Relaxed crystal structures

Bi4TeI (P-3m1), relaxed in r2SCAN+rVV10:
{"group": "P-3m1", "cell": {"a": 4.431, "c": 26.291}, "sites": [["Bi", "2d", "1/3", "2/3", 0.0313], ["Te", "2c", 0, 0, 0.1334], ["Bi", "2d", "1/3", "2/3", 0.8031], ["I", "2d", "1/3", "2/3", 0.2754], ["Bi", "2c", 0, 0, 0.3882], ["Bi", "2d", "1/3", "2/3", 0.5491]]}

Bi7InS12 (Pm), relaxed in r2SCAN+rVV10:
{"group": "Pm", "cell": {"a": 11.662, "b": 3.942, "c": 10.762, "beta": 90.43}, "sites": [["In", "1a", 0.5324, 0, 0.172], ["Bi", "1b", 0.9846, 0.5, 0.6725], ["Bi", "1b", 0.5004, 0.5, 0.8414], ["Bi", "1a", 0.0122, 0, 0.3264], ["Bi", "1b", 0.6596, 0.5, 0.4571], ["Bi", "1a", 0.8369, 0, 0.9666], ["Bi", "1a", 0.3365, 0, 0.5392], ["Bi", "1b", 0.1591, 0.5, 0.0345], ["S", "1b", 0.6315, 0.5, 0.0531], ["S", "1a", 0.8746, 0, 0.5528], ["S", "1a", 0.3929, 0, 0.9696], ["S", "1b", 0.123, 0.5, 0.4471], ["S", "1a", 0.7214, 0, 0.2997], ["S", "1b", 0.7849, 0.5, 0.8003], ["S", "1b", 0.2884, 0.5, 0.7002], ["S", "1a", 0.2104, 0, 0.1976], ["S", "1b", 0.4604, 0.5, 0.331], ["S", "1a", 0.0448, 0, 0.8686], ["S", "1a", 0.5453, 0, 0.6237], ["S", "1b", 0.9535, 0.5, 0.1286]]}

LaBi7S12 (P21/m), relaxed in r2SCAN+rVV10:
{"group": "P2_1/m", "cell": {"a": 22.61, "b": 4, "c": 11.008, "beta": 88.93}, "sites": [["La", "2e", 0.9098, 0.25, 1.0087], ["Bi", "2e", 0.2499, 0.25, 0.1751], ["Bi", "2e", 0.7493, 0.25, 0.1846], ["Bi", "2e", 0.0186, 0.25, 0.3192], ["Bi", "2e", 0.5059, 0.25, 0.3267], ["Bi", "2e", 0.4185, 0.25, 0.9739], ["Bi", "2e", 0.1661, 0.25, 0.5405], ["Bi", "2e", 0.668, 0.25, 0.5392], ["S", "2e", 0.4391, 0.25, 0.5597], ["S", "2e", 0.9347, 0.25, 0.5473], ["S", "2e", 0.1914, 0.25, 0.9437], ["S", "2e", 0.6922, 0.25, 0.9385], ["S", "2e", 0.3567, 0.25, 0.3031], ["S", "2e", 0.8556, 0.25, 0.2919], ["S", "2e", 0.1133, 0.25, 0.1793], ["S", "2e", 0.6071, 0.25, 0.1882], ["S", "2e", 0.0211, 0.25, 0.865], ["S", "2e", 0.524, 0.25, 0.8711], ["S", "2e", 0.2748, 0.25, 0.6329], ["S", "2e", 0.7754, 0.25, 0.6191]]}

LaBi7Se12 (P21/m), relaxed in r2SCAN+rVV10:
{"group": "P2_1/m", "cell": {"a": 23.694, "b": 4.139, "c": 11.503, "beta": 89.07}, "sites": [["La", "2e", 0.9112, 0.25, 0.0067], ["Bi", "2e", 0.2501, 0.25, 0.171], ["Bi", "2e", 0.7511, 0.25, 0.1856], ["Bi", "2e", 0.0193, 0.25, 0.3215], ["Bi", "2e", 0.5059, 0.25, 0.3295], ["Bi", "2e", 0.421, 0.25, 0.9667], ["Bi", "2e", 0.1685, 0.25, 0.5417], ["Bi", "2e", 0.67, 0.25, 0.5449], ["Se", "2e", 0.4375, 0.25, 0.5564], ["Se", "2e", 0.9342, 0.25, 0.5435], ["Se", "2e", 0.1896, 0.25, 0.9456], ["Se", "2e", 0.6909, 0.25, 0.9423], ["Se", "2e", 0.3575, 0.25, 0.2984], ["Se", "2e", 0.857, 0.25, 0.2916], ["Se", "2e", 0.114, 0.25, 0.1806], ["Se", "2e", 0.6082, 0.25, 0.1929], ["Se", "2e", 0.0213, 0.25, 0.8629], ["Se", "2e", 0.5265, 0.25, 0.8672], ["Se", "2e", 0.2766, 0.25, 0.6347], ["Se", "2e", 0.7775, 0.25, 0.6232]]}

LaBi5Sb2S12 (P21/m), relaxed in r2SCAN+rVV10:
{"group": "P2_1/m", "cell": {"a": 16.046, "b": 3.959, "c": 15.714, "beta": 92.21}, "sites": [["La", "2e", 0.6559, 0.25, 0.8471], ["Sb", "2e", 0.0953, 0.25, 0.5797], ["Sb", "2e", 0.4334, 0.25, 0.3845], ["Bi", "2e", 0.5971, 0.25, 0.0934], ["Bi", "2e", 0.9259, 0.25, 0.8961], ["Bi", "2e", 0.173, 0.25, 0.3182], ["Bi", "2e", 0.1838, 0.25, 0.849], ["Bi", "2e", 0.6891, 0.25, 0.3521], ["S", "2e", 0.4633, 0.25, 0.5908], ["S", "2e", 0.962, 0.25, 0.0921], ["S", "2e", 0.4146, 0.25, 0.0315], ["S", "2e", 0.9119, 0.25, 0.5252], ["S", "2e", 0.2512, 0.25, 0.5449], ["S", "2e", 0.7547, 0.25, 0.0411], ["S", "2e", 0.9429, 0.25, 0.7315], ["S", "2e", 0.4578, 0.25, 0.2294], ["S", "2e", 0.2088, 0.25, 0.1564], ["S", "2e", 0.7006, 0.25, 0.6691], ["S", "2e", 0.3374, 0.25, 0.7915], ["S", "2e", 0.8361, 0.25, 0.2849]]}

YBi7S12 (P21/m), relaxed in r2SCAN+rVV10:
{"group": "P2_1/m", "cell": {"a": 15.877, "b": 3.949, "c": 15.589, "beta": 90.66}, "sites": [["Y", "2e", 0.654, 0.25, 0.8449], ["Bi", "2e", 0.0867, 0.25, 0.5865], ["Bi", "2e", 0.4252, 0.25, 0.3928], ["Bi", "2e", 0.5896, 0.25, 0.0959], ["Bi", "2e", 0.9203, 0.25, 0.9029], ["Bi", "2e", 0.1701, 0.25, 0.3176], ["Bi", "2e", 0.1876, 0.25, 0.8538], ["Bi", "2e", 0.688, 0.25, 0.3565], ["S", "2e", 0.4621, 0.25, 0.5902], ["S", "2e", 0.9669, 0.25, 0.0917], ["S", "2e", 0.4123, 0.25, 0.0336], ["S", "2e", 0.9106, 0.25, 0.529], ["S", "2e", 0.2546, 0.25, 0.5416], ["S", "2e", 0.7551, 0.25, 0.0384], ["S", "2e", 0.9434, 0.25, 0.7348], ["S", "2e", 0.4516, 0.25, 0.225], ["S", "2e", 0.2176, 0.25, 0.1562], ["S", "2e", 0.7015, 0.25, 0.6733], ["S", "2e", 0.341, 0.25, 0.7914], ["S", "2e", 0.8371, 0.25, 0.2844]]}

YBi6SbS12 (P21/m), relaxed in r2SCAN+rVV10:
{"group": "P2_1/m", "cell": {"a": 15.939, "b": 3.93, "c": 15.594, "beta": 90.72}, "sites": [["Y", "2e", 0.6559, 0.25, 0.8459], ["Bi", "2e", 0.0888, 0.25, 0.5845], ["Bi", "2e", 0.4264, 0.25, 0.3917], ["Bi", "2e", 0.5903, 0.25, 0.0956], ["Sb", "2e", 0.9258, 0.25, 0.8951], ["Bi", "2e", 0.1728, 0.25, 0.3162], ["Bi", "2e", 0.1883, 0.25, 0.8545], ["Bi", "2e", 0.6887, 0.25, 0.3563], ["S", "2e", 0.4617, 0.25, 0.5907], ["S", "2e", 0.9702, 0.25, 0.0932], ["S", "2e", 0.4122, 0.25, 0.0332], ["S", "2e", 0.9108, 0.25, 0.5314], ["S", "2e", 0.255, 0.25, 0.5403], ["S", "2e", 0.7539, 0.25, 0.0392], ["S", "2e", 0.9437, 0.25, 0.7366], ["S", "2e", 0.4505, 0.25, 0.2245], ["S", "2e", 0.2172, 0.25, 0.1554], ["S", "2e", 0.7018, 0.25, 0.6732], ["S", "2e", 0.3402, 0.25, 0.7905], ["S", "2e", 0.8373, 0.25, 0.2855]]}

LaBi6SbS12 (P21/m), relaxed in r2SCAN+rVV10:
{"group": "P2_1/m", "cell": {"a": 16.035, "b": 3.983, "c": 15.614, "beta": 91.65}, "sites": [["La", "2e", 0.6581, 0.25, 0.8499], ["Bi", "2e", 0.0879, 0.25, 0.5853], ["Bi", "2e", 0.428, 0.25, 0.3928], ["Bi", "2e", 0.5908, 0.25, 0.0978], ["Sb", "2e", 0.9304, 0.25, 0.8919], ["Bi", "2e", 0.1716, 0.25, 0.3189], ["Bi", "2e", 0.1884, 0.25, 0.8534], ["Bi", "2e", 0.6902, 0.25, 0.356], ["S", "2e", 0.4614, 0.25, 0.5888], ["S", "2e", 0.9668, 0.25, 0.0939], ["S", "2e", 0.4144, 0.25, 0.0281], ["S", "2e", 0.9119, 0.25, 0.529], ["S", "2e", 0.2531, 0.25, 0.5421], ["S", "2e", 0.7523, 0.25, 0.0409], ["S", "2e", 0.9457, 0.25, 0.7334], ["S", "2e", 0.4544, 0.25, 0.227], ["S", "2e", 0.207, 0.25, 0.1567], ["S", "2e", 0.7044, 0.25, 0.668], ["S", "2e", 0.3387, 0.25, 0.7896], ["S", "2e", 0.8366, 0.25, 0.2849]]}

LaBi6SbS12 (P21/m), relaxed in optB88-vdW:
{"group": "P2_1/m", "cell": {"a": 16.13, "b": 4.019, "c": 15.687, "beta": 91.57}, "sites": [["La", "2e", 0.6589, 0.25, 0.851], ["Bi", "2e", 0.0867, 0.25, 0.5864], ["Bi", "2e", 0.4268, 0.25, 0.394], ["Bi", "2e", 0.5882, 0.25, 0.0994], ["Sb", "2e", 0.93, 0.25, 0.8937], ["Bi", "2e", 0.1705, 0.25, 0.3191], ["Bi", "2e", 0.1891, 0.25, 0.8545], ["Bi", "2e", 0.6904, 0.25, 0.3573], ["S", "2e", 0.4612, 0.25, 0.5885], ["S", "2e", 0.9655, 0.25, 0.0927], ["S", "2e", 0.4144, 0.25, 0.0285], ["S", "2e", 0.9119, 0.25, 0.5297], ["S", "2e", 0.2532, 0.25, 0.5399], ["S", "2e", 0.7519, 0.25, 0.0395], ["S", "2e", 0.9467, 0.25, 0.733], ["S", "2e", 0.4527, 0.25, 0.2259], ["S", "2e", 0.2068, 0.25, 0.1552], ["S", "2e", 0.7042, 0.25, 0.669], ["S", "2e", 0.3398, 0.25, 0.7886], ["S", "2e", 0.8376, 0.25, 0.2851]]}

LaBi6SbS12 (P21/m), relaxed in r2SCAN+rVV10:
{"group": "P2_1/m", "cell": {"a": 22.641, "b": 3.98, "c": 11.025, "beta": 89.07}, "sites": [["La", "2e", 0.9119, 0.25, 0.0118], ["Bi", "2e", 0.2513, 0.25, 0.1759], ["Bi", "2e", 0.7517, 0.25, 0.1855], ["Sb", "2e", 0.0239, 0.25, 0.315], ["Bi", "2e", 0.5067, 0.25, 0.3263], ["Bi", "2e", 0.4185, 0.25, 0.973], ["Bi", "2e", 0.1647, 0.25, 0.5386], ["Bi", "2e", 0.6687, 0.25, 0.5377], ["S", "2e", 0.4386, 0.25, 0.5586], ["S", "2e", 0.9353, 0.25, 0.5565], ["S", "2e", 0.1899, 0.25, 0.9445], ["S", "2e", 0.6918, 0.25, 0.9394], ["S", "2e", 0.3565, 0.25, 0.3039], ["S", "2e", 0.8569, 0.25, 0.294], ["S", "2e", 0.1119, 0.25, 0.1796], ["S", "2e", 0.6075, 0.25, 0.1891], ["S", "2e", 0.0198, 0.25, 0.8644], ["S", "2e", 0.5239, 0.25, 0.871], ["S", "2e", 0.2734, 0.25, 0.6324], ["S", "2e", 0.7756, 0.25, 0.62]]}
